Relaxed structures: Pna21 ZnGeN2(010) on Fm-3m HfO2(110)

2 cells of ZnGeN2(010) on 3 of HfO2(110), with [001] along [001]; the film is strained by −1.8% and −2.8% in the plane and +1.8% along its normal. The learned potential PET-MAD placed the film on the substrate, for up to three pairs of terminations. DFT then relaxed up to 6 Å on each side of the interface, with the rest of the substrate held and the rest of the film rigid, and the same atoms of each slab alone.

The strained slab of Pna21 ZnGeN2(010) alone (24 Ge, 48 N and 24 Zn atoms), relaxed in r2SCAN+rVV10:
96
Lattice="0 5.0379 0 -10.6871 0 0 0 0 32" pbc="T T F"
N -6.035 4.285 6.822
N -0.691 4.285 6.822
Zn -6.146 1.123 7.135
Zn -0.803 1.123 7.135
N -7.942 1.939 7.128
N -2.599 1.939 7.128
Ge -7.623 3.681 7.261
Ge -2.28 3.682 7.261
Ge -8.722 1.266 8.64
Ge -3.378 1.266 8.64
Zn -10.525 3.778 8.584
Zn -5.181 3.778 8.584
N -8.66 4.462 8.553
N -3.316 4.462 8.553
N -10.48 1.787 8.757
N -5.136 1.787 8.757
N -7.813 1.781 10.188
N -2.47 1.781 10.188
Ge -6.047 1.251 10.286
Ge -0.704 1.251 10.286
Zn -7.874 3.782 10.316
Zn -2.531 3.782 10.316
N -5.971 4.45 10.372
N -0.627 4.45 10.373
N -10.643 1.936 11.821
N -5.299 1.936 11.821
Zn -8.741 1.268 11.91
Zn -3.397 1.268 11.91
Ge -10.575 3.774 11.914
Ge -5.231 3.774 11.914
N -8.81 4.305 12.016
N -3.466 4.305 12.016
N -6.138 4.306 13.444
N -0.794 4.306 13.444
Ge -7.903 3.778 13.544
Ge -2.559 3.778 13.544
Zn -6.07 1.27 13.558
Zn -0.727 1.27 13.558
N -7.973 1.938 13.646
N -2.629 1.938 13.646
N -8.652 4.455 15.082
N -3.308 4.455 15.082
Ge -8.719 1.254 15.184
Ge -3.375 1.254 15.184
Zn -10.554 3.783 15.174
Zn -5.21 3.783 15.174
N -10.482 1.784 15.288
N -5.138 1.784 15.288
N -7.811 1.784 16.711
N -2.467 1.784 16.711
Ge -6.048 1.255 16.814
Ge -0.705 1.255 16.814
Zn -7.881 3.784 16.823
Zn -2.538 3.784 16.823
N -5.98 4.455 16.913
N -0.637 4.455 16.913
Zn -8.743 1.269 18.441
Zn -3.399 1.269 18.441
N -10.645 1.937 18.353
N -5.301 1.937 18.353
Ge -10.575 3.777 18.452
Ge -5.232 3.777 18.452
N -8.81 4.305 18.552
N -3.466 4.305 18.552
N -6.138 4.306 19.979
N -0.794 4.306 19.979
Zn -6.07 1.27 20.093
Zn -0.727 1.27 20.093
Ge -7.903 3.778 20.079
Ge -2.559 3.778 20.079
N -7.973 1.938 20.181
N -2.629 1.938 20.181
N -8.644 4.45 21.625
N -3.301 4.45 21.625
Ge -8.718 1.25 21.71
Ge -3.374 1.25 21.71
Zn -10.548 3.783 21.671
Zn -5.204 3.783 21.671
N -10.484 1.782 21.816
N -5.141 1.782 21.816
N -7.811 1.781 23.244
N -2.467 1.781 23.244
Ge -6.053 1.268 23.357
Ge -0.709 1.268 23.357
Zn -7.855 3.775 23.41
Zn -2.512 3.775 23.41
N -5.995 4.465 23.451
N -0.651 4.465 23.451
Ge -10.294 3.68 24.718
Ge -4.951 3.68 24.718
Zn -8.831 1.123 24.858
Zn -3.487 1.123 24.858
N -10.621 1.941 24.876
N -5.278 1.941 24.876
N -8.72 4.294 25.177
N -3.376 4.294 25.177

The interface (24 Ge, 33 Hf, 48 N, 66 O and 24 Zn atoms), relaxed in r2SCAN+rVV10:
195
Lattice="0 5.0379 0 -10.6871 0 0 0 0 51.84" pbc="T T F"
O -8.905 1.212 6.793
O -5.343 1.212 6.793
O -1.781 1.212 6.793
O -8.905 3.824 6.791
O -5.343 3.824 6.791
O -1.781 3.824 6.791
Hf -7.124 5.034 7.048
Hf -3.561 5.034 7.048
Hf 0.001 5.034 7.048
Hf -8.904 2.517 8.446
Hf -5.342 2.517 8.446
Hf -1.779 2.517 8.446
O -10.686 1.262 8.618
O -7.124 1.262 8.618
O -3.561 1.262 8.618
O -10.685 3.763 8.617
O -7.123 3.763 8.617
O -3.56 3.763 8.617
O -8.905 1.262 10.398
O -5.343 1.262 10.398
O -1.78 1.262 10.398
O -8.905 3.783 10.398
O -5.343 3.783 10.398
O -1.781 3.783 10.398
Hf -7.126 0 10.47
Hf -3.563 0 10.47
Hf -0.001 0 10.47
O -7.125 1.26 12.183
O -3.562 1.26 12.183
O 0 1.26 12.183
Hf -8.906 2.519 12.183
Hf -5.343 2.519 12.183
Hf -1.781 2.519 12.183
O -7.125 3.779 12.183
O -3.562 3.779 12.183
O 0 3.779 12.183
Hf -7.125 0 13.965
Hf -3.562 0 13.965
Hf 0 0 13.965
O -8.906 1.26 13.965
O -5.343 1.26 13.965
O -1.781 1.26 13.965
O -8.906 3.779 13.965
O -5.343 3.779 13.965
O -1.781 3.779 13.965
O -7.125 1.26 15.746
O -3.562 1.26 15.746
O 0 1.26 15.746
Hf -8.906 2.519 15.746
Hf -5.343 2.519 15.746
Hf -1.781 2.519 15.746
O -7.125 3.779 15.746
O -3.562 3.779 15.746
O 0 3.779 15.746
Hf -7.125 0 17.527
Hf -3.562 0 17.527
Hf 0 0 17.527
O -8.906 1.26 17.527
O -5.343 1.26 17.527
O -1.781 1.26 17.527
O -8.906 3.779 17.527
O -5.343 3.779 17.527
O -1.781 3.779 17.527
O -7.125 1.26 19.308
O -3.562 1.26 19.308
O 0 1.26 19.308
Hf -8.906 2.519 19.308
Hf -5.343 2.519 19.308
Hf -1.781 2.519 19.308
O -7.125 3.779 19.308
O -3.562 3.779 19.308
O 0 3.779 19.308
O -8.917 4.003 21.008
Hf -3.553 5.005 21.043
Hf -10.636 0.041 21.102
Hf -7.178 0.022 21.097
O -5.203 1.31 21.07
O -1.938 1.355 21.116
O -5.516 3.828 21.101
O -1.614 3.862 21.115
O -8.879 1.466 21.237
O -3.567 3.456 22.34
Hf -5.362 2.537 22.781
Hf -1.8 2.6 22.846
O -0.243 0.999 22.932
O -6.772 0.907 22.968
O -7.27 3.42 22.973
O -10.608 3.513 23.004
Hf -8.983 2.231 23.21
O -3.57 1.238 23.343
O -5.1 3.871 24.347
O -8.854 0.71 24.415
O -2.151 4.034 24.45
Hf -7.105 4.63 24.656
Hf -10.649 4.672 24.735
Hf -3.778 0.181 24.949
O -8.908 3.421 25.015
O -5.674 1.169 25.431
O -0.67 1.461 25.387
N -6.532 4.084 26.74
N -0.765 4.126 26.772
N -2.939 1.282 26.891
Ge -1.098 0.861 27.008
Zn -2.499 3.245 27.023
Zn -8.34 3.297 27.007
Ge -6.484 0.837 27.08
N -8.197 1.39 27.112
Zn -5.619 3.406 28.392
Ge -3.765 0.829 28.518
N -5.492 1.407 28.494
N -0.191 1.447 28.488
N -3.64 4.017 28.547
Ge -9.101 0.867 28.58
Zn -0.204 3.435 28.564
N -9.045 4.079 28.718
N -3 1.522 30.039
N -8.357 1.545 30.13
Zn -6.464 0.869 30.195
Zn -1.102 0.865 30.195
Ge -8.262 3.379 30.21
Ge -2.942 3.362 30.156
N -6.49 3.902 30.25
N -1.187 3.908 30.283
N -9.185 3.913 31.727
N -3.839 3.902 31.68
Zn -9.118 0.869 31.837
Zn -3.771 0.869 31.808
Ge -5.607 3.38 31.79
Ge -0.26 3.379 31.804
N -5.673 1.543 31.904
N -0.33 1.543 31.904
N -6.352 4.059 33.341
N -1.008 4.059 33.341
Ge -6.419 0.859 33.442
Ge -1.075 0.859 33.442
Zn -8.254 3.388 33.432
Zn -2.91 3.388 33.432
N -8.182 1.389 33.546
N -2.839 1.389 33.546
N -5.511 1.389 34.969
N -0.168 1.389 34.969
Ge -9.092 0.859 35.072
Ge -3.748 0.859 35.072
Zn -5.581 3.388 35.081
Zn -0.238 3.388 35.081
N -9.024 4.059 35.171
N -3.68 4.059 35.171
N -8.345 1.542 36.611
N -3.001 1.542 36.611
Zn -6.443 0.874 36.699
Zn -1.1 0.874 36.699
Ge -8.275 3.382 36.71
Ge -2.932 3.382 36.71
N -6.51 3.909 36.81
N -1.166 3.909 36.81
N -9.181 3.911 38.237
N -3.838 3.911 38.237
Ge -5.603 3.382 38.338
Ge -0.26 3.382 38.338
Zn -9.114 0.875 38.351
Zn -3.771 0.875 38.351
N -5.673 1.543 38.44
N -0.33 1.543 38.44
N -6.352 4.059 39.876
N -1.008 4.059 39.876
Ge -6.419 0.859 39.977
Ge -1.075 0.859 39.977
Zn -8.254 3.388 39.968
Zn -2.91 3.388 39.968
N -8.182 1.389 40.081
N -2.839 1.389 40.081
N -5.519 1.379 41.514
N -0.176 1.379 41.514
Ge -9.094 0.852 41.594
Ge -3.75 0.852 41.594
Zn -5.564 3.38 41.577
Zn -0.221 3.38 41.577
N -9.01 4.052 41.705
N -3.667 4.052 41.705
N -8.351 1.531 43.142
N -3.008 1.531 43.142
Zn -6.47 0.866 43.296
Zn -1.127 0.866 43.296
Ge -8.261 3.367 43.252
Ge -2.917 3.367 43.252
N -6.508 3.923 43.352
N -1.164 3.923 43.352
Ge -5.452 3.16 44.63
Ge -0.108 3.16 44.63
Zn -9.334 0.759 44.72
Zn -3.99 0.759 44.72
N -9.16 3.897 44.774
N -3.816 3.897 44.774
N -5.734 1.498 45.055
N -0.391 1.498 45.055

The strained slab of Pna21 ZnGeN2(010) alone (24 Ge, 48 N and 24 Zn atoms), relaxed in r2SCAN+rVV10:
96
Lattice="0 5.0379 0 -10.6871 0 0 0 0 32" pbc="T T F"
N -6.292 4.005 6.844
N -0.948 4.005 6.844
N -8.202 1.374 7.121
N -2.858 1.374 7.121
Ge -6.559 0.642 7.243
Ge -1.215 0.642 7.243
Zn -8.049 3.282 7.154
Zn -2.706 3.282 7.154
N -5.509 1.395 8.546
N -0.165 1.395 8.546
Ge -9.099 0.843 8.637
Ge -3.756 0.843 8.637
Zn -5.548 3.379 8.585
Zn -0.204 3.379 8.585
N -9.013 4.047 8.759
N -3.67 4.047 8.759
N -8.352 1.528 10.192
N -3.008 1.528 10.192
Zn -6.453 0.859 10.304
Zn -1.11 0.859 10.304
Ge -8.262 3.366 10.298
Ge -2.919 3.366 10.298
N -6.494 3.896 10.376
N -1.151 3.896 10.376
N -9.173 3.901 11.82
N -3.829 3.901 11.82
Zn -9.107 0.863 11.928
Zn -3.763 0.863 11.928
Ge -5.593 3.374 11.907
Ge -0.25 3.374 11.907
N -5.665 1.536 12.012
N -0.321 1.536 12.012
N -6.344 4.052 13.448
N -1 4.052 13.448
Ge -6.411 0.851 13.55
Ge -1.067 0.851 13.55
Zn -8.246 3.38 13.54
Zn -2.902 3.38 13.54
N -8.174 1.381 13.653
N -2.83 1.381 13.653
N -5.503 1.381 15.077
N -0.159 1.381 15.077
Ge -9.084 0.852 15.18
Ge -3.74 0.852 15.18
Zn -5.573 3.381 15.189
Zn -0.23 3.381 15.189
N -9.015 4.052 15.279
N -3.672 4.052 15.279
N -8.337 1.534 16.718
N -2.993 1.534 16.718
Zn -6.435 0.866 16.807
Zn -1.091 0.866 16.807
Ge -8.267 3.374 16.817
Ge -2.924 3.374 16.817
N -6.502 3.902 16.918
N -1.158 3.902 16.918
N -9.173 3.903 18.345
N -3.829 3.903 18.345
Ge -5.595 3.375 18.445
Ge -0.251 3.375 18.445
Zn -9.106 0.867 18.459
Zn -3.762 0.867 18.459
N -5.665 1.536 18.547
N -0.321 1.536 18.547
N -6.344 4.052 19.984
N -1 4.052 19.984
Ge -6.411 0.851 20.085
Ge -1.067 0.851 20.085
Zn -8.246 3.38 20.076
Zn -2.902 3.38 20.076
N -8.174 1.381 20.189
N -2.83 1.381 20.189
N -5.511 1.371 21.622
N -0.167 1.371 21.622
Ge -9.085 0.844 21.702
Ge -3.742 0.844 21.702
Zn -5.556 3.373 21.685
Zn -0.213 3.373 21.685
N -9.002 4.044 21.813
N -3.658 4.044 21.813
N -8.343 1.523 23.25
N -2.999 1.523 23.25
Zn -6.462 0.858 23.404
Zn -1.118 0.858 23.404
Ge -8.252 3.36 23.36
Ge -2.909 3.36 23.36
N -6.499 3.915 23.459
N -1.156 3.915 23.459
Ge -5.444 3.153 24.738
Ge -0.1 3.153 24.738
Zn -9.325 0.751 24.828
Zn -3.982 0.751 24.828
N -9.152 3.89 24.881
N -3.808 3.89 24.881
N -5.726 1.49 25.163
N -0.382 1.49 25.163
